Relaxed structures from a DFT study of pyrrole adsorbed on bare α-Al2O3(0001)

They can include metastable forms and reference structures, such as a clean host or a free molecule. Learned potentials proposed many of the starting structures, and made any amorphous part.

A slab (Al56C4H5NO84), relaxed in r2SCAN+rVV10 with the first 35 atoms held:
150
Lattice="12.5758 0 0 -6.2879 10.891 0 0 0 28" pbc="T T F"
Al 0.001 0 5
Al 8.085 1.556 5
Al 3.594 3.112 5
Al -0.897 4.668 5
Al 7.187 6.224 5
Al 2.696 7.78 5
Al -1.796 9.335 5
O 11.002 0.59 5.137
O 1.299 1.069 5.137
O 3.871 1.453 5.137
O 6.511 2.146 5.137
O 9.383 2.625 5.137
O -0.621 3.009 5.137
O 2.019 3.702 5.137
O 4.892 4.181 5.137
O 7.464 4.565 5.137
O -2.472 5.258 5.137
O 0.401 5.737 5.137
O 2.972 6.121 5.137
O 5.612 6.814 5.137
O -4.091 7.293 5.137
O -1.519 7.677 5.137
O 1.121 8.369 5.137
O 3.994 8.848 5.137
O 6.565 9.233 5.137
O -3.37 9.925 5.137
O -0.498 10.404 5.137
O 2.074 10.789 5.137
Al 5.391 1.038 6.002
Al 0.899 2.594 6.002
Al 8.984 4.149 6.002
Al 4.492 5.705 6.002
Al 0.001 7.261 6.002
Al -4.49 8.817 6.002
Al 3.594 10.373 6.002
Al 2.694 0.521 6.283
Al 10.783 2.075 6.285
Al 6.289 3.632 6.283
Al 1.796 5.186 6.285
Al -2.694 6.74 6.285
Al 5.39 8.299 6.284
Al 0.9 9.852 6.284
O 4.278 0.056 7.287
O 6.791 0.561 7.286
O 9.595 0.933 7.281
O -0.215 1.619 7.276
O 2.308 2.114 7.281
O 5.1 2.488 7.282
O 7.864 3.17 7.288
O 10.377 3.675 7.277
O 0.612 4.048 7.277
O 3.383 4.736 7.273
O 5.894 5.228 7.278
O 8.692 5.604 7.285
O -1.113 6.287 7.283
O 1.402 6.788 7.283
O 4.205 7.16 7.282
O 6.972 7.839 7.283
O -3.089 8.338 7.285
O -0.288 8.72 7.289
O 2.482 9.397 7.281
O 5.001 9.895 7.285
O -4.777 10.261 7.277
Al 0.008 0.008 8.175
Al 8.094 1.552 8.184
Al 3.589 3.125 8.175
Al -0.898 4.662 8.177
Al 7.181 6.22 8.18
Al 2.697 7.781 8.179
Al -1.8 9.328 8.188
Al 5.388 1.04 8.552
Al 0.899 2.596 8.613
Al 8.984 4.149 8.585
Al 4.488 5.707 8.581
Al 0.004 7.257 8.585
Al -4.494 8.815 8.566
Al 3.602 10.373 8.582
O 1.113 0.951 9.444
O 2.215 3.601 9.445
O 8.382 0.104 9.477
O 11.179 0.475 9.478
O 3.905 1.642 9.495
O 6.661 2.019 9.501
O 9.195 2.531 9.483
O -0.627 3.227 9.453
O 4.708 4.094 9.474
O 7.473 4.773 9.48
O -2.304 5.145 9.482
O 0.217 5.644 9.481
O 2.983 6.329 9.482
O 5.782 6.696 9.478
O 8.301 7.213 9.495
O -1.502 7.89 9.481
O 1.294 8.258 9.482
O 3.812 8.758 9.482
O 6.592 9.426 9.496
O -3.21 9.802 9.496
O -0.69 10.341 9.514
Al 2.668 0.539 10.478
Al 10.809 2.082 10.483
Al 6.278 3.637 10.485
Al 1.787 5.162 10.484
Al -2.683 6.73 10.483
Al 5.387 8.301 10.482
Al 0.913 9.85 10.49
Al 0.006 0.034 10.759
Al 8.104 1.556 10.77
Al 3.565 3.119 10.759
Al -0.877 4.644 10.763
Al 7.183 6.216 10.763
Al 2.693 7.77 10.76
Al -1.8 9.333 10.781
Al 5.395 1.039 11.481
O 6.976 0.444 11.611
O 9.621 1.142 11.629
O -0.372 1.558 11.599
O 2.423 2.019 11.559
O 5.099 2.702 11.611
O 7.685 3.082 11.621
O -2.014 3.559 11.635
O 0.631 4.218 11.611
O 3.191 4.641 11.628
O 6.065 5.114 11.63
O 8.706 5.806 11.623
O -1.292 6.177 11.624
O 1.576 6.663 11.629
O 4.213 7.369 11.627
O 6.773 7.737 11.62
O -2.913 8.217 11.627
Al -4.498 8.804 11.582
O -0.273 8.913 11.627
O 2.304 9.298 11.627
O 5.181 9.796 11.627
O -4.768 10.474 11.63
O -2.21 10.866 11.644
Al 8.986 4.149 11.747
Al 4.491 5.709 11.733
Al 0.001 7.253 11.75
Al 3.6 10.372 11.743
Al 0.903 2.596 12.12
H 3.109 0.327 13.824
H 0.635 0.334 13.975
N 2.599 1.097 14.244
C 1.254 1.19 14.186
C 0.913 2.536 14.35
C 3.155 2.336 14.442
H 4.223 2.471 14.424
H -0.09 2.912 14.505
C 2.144 3.25 14.542
H 2.25 4.313 14.679

A slab (Al56C4H5NO84), relaxed in r2SCAN+rVV10 with the first 35 atoms held:
150
Lattice="12.5758 0 0 -6.2879 10.891 0 0 0 28" pbc="T T F"
Al 0.001 0 5
Al 8.085 1.556 5
Al 3.594 3.112 5
Al -0.897 4.668 5
Al 7.187 6.224 5
Al 2.696 7.78 5
Al -1.796 9.335 5
O 11.002 0.59 5.137
O 1.299 1.069 5.137
O 3.871 1.453 5.137
O 6.511 2.146 5.137
O 9.383 2.625 5.137
O -0.621 3.009 5.137
O 2.019 3.702 5.137
O 4.892 4.181 5.137
O 7.464 4.565 5.137
O -2.472 5.258 5.137
O 0.401 5.737 5.137
O 2.972 6.121 5.137
O 5.612 6.814 5.137
O -4.091 7.293 5.137
O -1.519 7.677 5.137
O 1.121 8.369 5.137
O 3.994 8.848 5.137
O 6.565 9.233 5.137
O -3.37 9.925 5.137
O -0.498 10.404 5.137
O 2.074 10.789 5.137
Al 5.391 1.038 6.002
Al 0.899 2.594 6.002
Al 8.984 4.149 6.002
Al 4.492 5.705 6.002
Al 0.001 7.261 6.002
Al -4.49 8.817 6.002
Al 3.594 10.373 6.002
Al 2.693 0.52 6.284
Al 10.783 2.075 6.285
Al 6.29 3.631 6.283
Al 1.795 5.185 6.285
Al -2.694 6.741 6.284
Al 5.392 8.3 6.285
Al 0.9 9.853 6.284
O 4.279 0.061 7.284
O 6.791 0.564 7.285
O 9.594 0.935 7.282
O -0.215 1.618 7.277
O 2.306 2.114 7.279
O 5.101 2.494 7.285
O 7.865 3.17 7.288
O 10.378 3.674 7.277
O 0.612 4.048 7.277
O 3.385 4.735 7.277
O 5.895 5.229 7.283
O 8.694 5.6 7.281
O -1.112 6.285 7.282
O 1.406 6.787 7.286
O 4.204 7.159 7.285
O 6.969 7.836 7.285
O -3.089 8.336 7.282
O -0.287 8.717 7.287
O 2.479 9.399 7.281
O 4.997 9.896 7.282
O -4.777 10.261 7.275
Al 0.007 0.003 8.176
Al 8.091 1.554 8.183
Al 3.585 3.119 8.175
Al -0.898 4.661 8.175
Al 7.19 6.22 8.181
Al 2.698 7.787 8.181
Al -1.802 9.332 8.181
Al 5.388 1.04 8.562
Al 0.897 2.592 8.613
Al 8.985 4.147 8.584
Al 4.491 5.707 8.566
Al 0.002 7.257 8.582
Al -4.495 8.816 8.582
Al 3.6 10.378 8.583
O 1.113 0.952 9.449
O 2.214 3.599 9.445
O 8.378 0.107 9.477
O 11.176 0.479 9.481
O 3.901 1.655 9.491
O 6.662 2.026 9.503
O 9.194 2.533 9.487
O -0.629 3.226 9.452
O 4.71 4.107 9.495
O 7.477 4.77 9.481
O -2.304 5.143 9.481
O 0.218 5.646 9.478
O 2.997 6.319 9.498
O 5.771 6.692 9.495
O 8.298 7.198 9.482
O -1.504 7.885 9.481
O 1.295 8.253 9.484
O 3.807 8.761 9.477
O 6.578 9.434 9.481
O -3.201 9.806 9.479
O -0.683 10.329 9.495
Al 2.67 0.531 10.481
Al 10.809 2.08 10.486
Al 6.287 3.635 10.492
Al 1.782 5.158 10.482
Al -2.688 6.733 10.478
Al 5.392 8.315 10.481
Al 0.907 9.854 10.484
Al 0.009 0.03 10.762
Al 8.101 1.556 10.768
Al 3.56 3.109 10.757
Al -0.882 4.645 10.757
Al 7.194 6.224 10.766
Al 2.692 7.779 10.766
Al -1.805 9.334 10.766
O 6.974 0.445 11.616
Al 5.391 1.037 11.556
O 9.618 1.143 11.631
O -0.374 1.552 11.61
O 2.427 2.012 11.572
O 5.091 2.702 11.64
O 7.684 3.079 11.629
O -2.013 3.558 11.635
O 0.628 4.213 11.596
O 3.193 4.637 11.631
O 6.073 5.114 11.626
Al 4.495 5.716 11.578
O 8.711 5.808 11.627
O -1.293 6.178 11.62
O 1.575 6.662 11.63
O 4.217 7.381 11.62
O 6.785 7.747 11.623
O -2.916 8.219 11.626
O -0.277 8.918 11.619
O 2.299 9.305 11.627
O 5.18 9.797 11.626
O -4.77 10.475 11.629
O -2.208 10.862 11.62
Al 8.986 4.148 11.737
Al -0.001 7.256 11.73
Al -4.492 8.816 11.725
Al 3.601 10.374 11.75
Al 0.901 2.59 12.112
H 4.03 3 14.033
H 2.081 4.531 13.968
C 2.012 3.483 14.207
C 0.895 2.652 14.332
N 3.111 2.708 14.337
H -0.128 2.992 14.425
C 2.755 1.399 14.541
H 3.501 0.623 14.58
C 1.391 1.327 14.572
H 0.799 0.435 14.694

A slab (Al56C4H5NO84), relaxed in r2SCAN+rVV10 with the first 35 atoms held:
150
Lattice="12.5758 0 0 -6.2879 10.891 0 0 0 28" pbc="T T F"
Al 0.001 0 5
Al 8.085 1.556 5
Al 3.594 3.112 5
Al -0.897 4.668 5
Al 7.187 6.224 5
Al 2.696 7.78 5
Al -1.796 9.335 5
O 11.002 0.59 5.137
O 1.299 1.069 5.137
O 3.871 1.453 5.137
O 6.511 2.146 5.137
O 9.383 2.625 5.137
O -0.621 3.009 5.137
O 2.019 3.702 5.137
O 4.892 4.181 5.137
O 7.464 4.565 5.137
O -2.472 5.258 5.137
O 0.401 5.737 5.137
O 2.972 6.121 5.137
O 5.612 6.814 5.137
O -4.091 7.293 5.137
O -1.519 7.677 5.137
O 1.121 8.369 5.137
O 3.994 8.848 5.137
O 6.565 9.233 5.137
O -3.37 9.925 5.137
O -0.498 10.404 5.137
O 2.074 10.789 5.137
Al 5.391 1.038 6.002
Al 0.899 2.594 6.002
Al 8.984 4.149 6.002
Al 4.492 5.705 6.002
Al 0.001 7.261 6.002
Al -4.49 8.817 6.002
Al 3.594 10.373 6.002
Al 2.699 0.516 6.283
Al 10.777 2.075 6.284
Al 6.29 3.629 6.285
Al 1.799 5.189 6.283
Al -2.694 6.744 6.284
Al 5.39 8.298 6.284
Al 0.898 9.856 6.285
O 4.275 0.063 7.277
O 6.794 0.56 7.277
O 9.594 0.934 7.28
O -0.214 1.616 7.285
O 2.295 2.123 7.278
O 5.107 2.492 7.275
O 7.879 3.178 7.276
O 10.397 3.672 7.291
O 0.607 4.046 7.285
O 3.37 4.721 7.29
O 5.892 5.228 7.282
O 8.699 5.603 7.283
O -1.113 6.288 7.279
O 1.403 6.783 7.282
O 4.201 7.153 7.283
O 6.971 7.843 7.284
O -3.09 8.344 7.281
O -0.286 8.709 7.277
O 2.48 9.395 7.282
O 4.994 9.892 7.281
O -4.784 10.278 7.291
Al 8.083 1.559 8.177
Al 3.607 3.098 8.178
Al -0.896 4.685 8.187
Al 7.188 6.222 8.178
Al 2.693 7.778 8.18
Al -1.79 9.34 8.175
Al 6.273 10.886 8.187
Al 0.898 2.593 8.532
Al 5.397 1.035 8.612
Al 8.987 4.146 8.586
Al 4.488 5.702 8.583
Al 0 7.269 8.584
Al -4.487 8.821 8.581
Al 3.585 10.371 8.585
O 3.867 1.673 9.444
O 8.372 0.103 9.48
O 11.171 0.466 9.474
O 1.116 1.018 9.515
O 6.705 2.043 9.453
O 9.206 2.532 9.482
O -0.572 3.195 9.517
O 2.147 3.564 9.524
O 4.696 4.087 9.477
O 7.478 4.771 9.48
O -2.291 5.141 9.481
O 0.211 5.653 9.477
O 2.981 6.322 9.485
O 5.782 6.698 9.48
O 8.301 7.204 9.481
O -1.507 7.884 9.481
O 1.292 8.257 9.486
O 3.808 8.752 9.48
O 6.583 9.448 9.487
O -3.2 9.816 9.476
O -0.68 10.29 9.454
Al 2.735 0.519 10.479
Al 10.761 2.062 10.497
Al 6.285 3.606 10.48
Al 1.793 5.198 10.499
Al -2.69 6.754 10.478
Al 5.387 8.296 10.479
Al 0.885 9.874 10.485
Al 8.059 1.551 10.76
Al 3.621 3.089 10.768
Al -0.903 4.683 10.783
Al 7.187 6.216 10.756
Al 2.692 7.787 10.761
Al -1.784 9.362 10.757
Al 6.285 10.886 10.783
Al 0.887 2.601 11.331
O 4.126 0.001 11.593
O 6.942 0.453 11.613
O 9.587 1.139 11.63
O -0.408 1.526 11.603
O 2.464 1.998 11.62
O 5.132 2.659 11.591
O 7.683 3.078 11.631
O -2.026 3.564 11.622
O 0.624 4.261 11.61
O 3.203 4.624 11.626
O 6.07 5.106 11.621
O 8.709 5.814 11.622
O -1.302 6.206 11.633
O 1.579 6.68 11.635
O 4.214 7.362 11.623
O 6.786 7.744 11.619
O -2.906 8.242 11.621
O -0.278 8.929 11.638
O 2.29 9.307 11.629
O 5.162 9.776 11.631
O -4.755 10.476 11.63
Al 4.497 5.702 11.73
Al 0.002 7.27 11.748
Al -4.488 8.813 11.727
Al 8.977 4.152 11.751
Al 3.588 10.374 11.76
Al 5.41 1.042 12.103
H 3.005 1.374 13.46
N 3.753 1.649 14.101
C 4.968 0.965 14.216
H 3.137 3.647 14.332
H -1.312 10.773 14.262
C 3.921 2.922 14.492
C 5.868 1.864 14.811
C 5.217 3.089 14.966
H 6.887 1.629 15.078
H 5.64 4.007 15.338

A slab (Al56C4H5NO84), relaxed in r2SCAN+rVV10 with the first 35 atoms held:
150
Lattice="12.5758 0 0 -6.2879 10.891 0 0 0 28" pbc="T T F"
Al 0.001 0 5
Al 8.085 1.556 5
Al 3.594 3.112 5
Al -0.897 4.668 5
Al 7.187 6.224 5
Al 2.696 7.78 5
Al -1.796 9.335 5
O 11.002 0.59 5.137
O 1.299 1.069 5.137
O 3.871 1.453 5.137
O 6.511 2.146 5.137
O 9.383 2.625 5.137
O -0.621 3.009 5.137
O 2.019 3.702 5.137
O 4.892 4.181 5.137
O 7.464 4.565 5.137
O -2.472 5.258 5.137
O 0.401 5.737 5.137
O 2.972 6.121 5.137
O 5.612 6.814 5.137
O -4.091 7.293 5.137
O -1.519 7.677 5.137
O 1.121 8.369 5.137
O 3.994 8.848 5.137
O 6.565 9.233 5.137
O -3.37 9.925 5.137
O -0.498 10.404 5.137
O 2.074 10.789 5.137
Al 5.391 1.038 6.002
Al 0.899 2.594 6.002
Al 8.984 4.149 6.002
Al 4.492 5.705 6.002
Al 0.001 7.261 6.002
Al -4.49 8.817 6.002
Al 3.594 10.373 6.002
Al 2.695 0.52 6.284
Al 10.782 2.075 6.284
Al 6.289 3.631 6.283
Al 1.797 5.185 6.284
Al -2.694 6.742 6.284
Al 5.391 8.299 6.284
Al 0.899 9.854 6.283
O 4.278 0.061 7.283
O 6.792 0.561 7.283
O 9.593 0.934 7.282
O -0.216 1.618 7.278
O 2.302 2.116 7.278
O 5.102 2.492 7.283
O 7.868 3.173 7.284
O 10.38 3.674 7.277
O 0.612 4.048 7.279
O 3.383 4.734 7.278
O 5.895 5.229 7.283
O 8.694 5.602 7.282
O -1.113 6.285 7.282
O 1.404 6.786 7.284
O 4.205 7.158 7.284
O 6.972 7.839 7.283
O -3.087 8.339 7.284
O -0.287 8.713 7.284
O 2.48 9.397 7.283
O 4.997 9.895 7.283
O -4.777 10.263 7.278
Al 0.006 0.004 8.176
Al 8.086 1.556 8.178
Al 3.588 3.115 8.174
Al -0.898 4.662 8.174
Al 7.187 6.223 8.179
Al 2.698 7.78 8.18
Al -1.796 9.335 8.18
Al 5.388 1.04 8.577
Al 0.899 2.593 8.606
Al 8.984 4.149 8.58
Al 4.492 5.705 8.578
Al 0.001 7.258 8.578
Al -4.491 8.817 8.579
Al 3.598 10.374 8.582
O 8.376 0.104 9.48
O 11.174 0.475 9.479
O 1.114 0.958 9.456
O 3.886 1.658 9.478
O 6.679 2.03 9.483
O 9.198 2.535 9.484
O -0.625 3.225 9.456
O 2.209 3.599 9.456
O 4.707 4.097 9.489
O 7.478 4.77 9.482
O -2.305 5.144 9.482
O 0.216 5.648 9.479
O 2.99 6.321 9.49
O 5.783 6.697 9.483
O 8.3 7.202 9.483
O -1.502 7.881 9.484
O 1.292 8.252 9.485
O 3.808 8.756 9.48
O 6.582 9.433 9.485
O -3.2 9.809 9.485
O -0.684 10.317 9.485
Al 2.68 0.534 10.474
Al 10.8 2.078 10.48
Al 6.284 3.629 10.48
Al 1.789 5.166 10.478
Al -2.691 6.736 10.48
Al 5.392 8.303 10.479
Al 0.902 9.855 10.479
Al 0.007 0.019 10.759
Al 8.093 1.557 10.76
Al 3.572 3.107 10.754
Al -0.885 4.651 10.753
Al 7.187 6.222 10.762
Al 2.696 7.776 10.763
Al -1.8 9.34 10.763
O 6.97 0.448 11.622
O 9.611 1.144 11.626
O -0.385 1.54 11.606
O 2.447 2.009 11.596
O 5.101 2.699 11.623
O 7.682 3.078 11.624
O -2.013 3.559 11.63
O 0.629 4.227 11.599
O 3.187 4.625 11.649
O 6.069 5.113 11.624
O 8.707 5.808 11.625
O -1.294 6.179 11.625
O 1.577 6.663 11.627
O 4.217 7.366 11.624
O 6.784 7.745 11.625
O -2.913 8.224 11.625
O -0.276 8.923 11.622
O 2.299 9.304 11.624
O 5.176 9.789 11.623
O -4.766 10.479 11.63
O -2.203 10.864 11.629
Al 5.392 1.039 11.703
Al 8.984 4.146 11.719
Al 4.49 5.702 11.698
Al 0 7.26 11.703
Al -4.492 8.816 11.707
Al 3.599 10.375 11.741
Al 0.892 2.589 12.027
N 1.14 2.758 14.05
H 1.92 3.414 14.022
H 2.255 0.916 14.197
H -0.457 4.179 14.357
C 1.371 1.44 14.519
C -0.092 3.194 14.596
C 0.277 1.052 15.215
C -0.642 2.154 15.264
H 0.114 0.068 15.626
H 10.957 2.149 15.721
